Relaxed crystal structures

PrThCo4 (Pmmm), relaxed in r2SCAN:
{"group": "Pmmm", "cell": {"a": 4.003, "b": 4.106, "c": 6.924}, "sites": [["Pr", "1a", 0, 0, 0], ["Th", "1d", 0.5, 0, 0.5], ["Co", "2r", 0, 0.5, 0.3362], ["Co", "2t", 0.5, 0.5, 0.1696]]}

PrThCo4 (R3m), relaxed in r2SCAN:
{"group": "R3m", "cell": {"a": 4.985, "c": 13.793}, "sites": [["Pr", "3a", 0, 0, 0], ["Th", "3a", 0, 0, 0.2386], ["Co", "3a", 0, 0, 0.6148], ["Co", "9b", 0.1674, 0.8326, 0.4534]]}

PrThCo4 (F-43m), no spin, relaxed in r2SCAN:
{"group": "F-43m", "cell": {"a": 7.191}, "sites": [["Pr", "4a", 0, 0, 0], ["Th", "4c", 0.25, 0.25, 0.25], ["Co", "16e", 0.6248, 0.6248, 0.6248]]}

FeCo4Al (P4/nmm), relaxed in r2SCAN:
{"group": "P4/nmm", "origin": 2, "cell": {"a": 3.984, "c": 8.573}, "sites": [["Co", "2c", 0.25, 0.25, -0.0015], ["Fe", "2c", 0.25, 0.25, 0.3344], ["Al", "2c", 0.25, 0.25, 0.6656], ["Co", "4f", 0.75, 0.25, 0.1607], ["Co", "2b", 0.75, 0.25, 0.5]]}
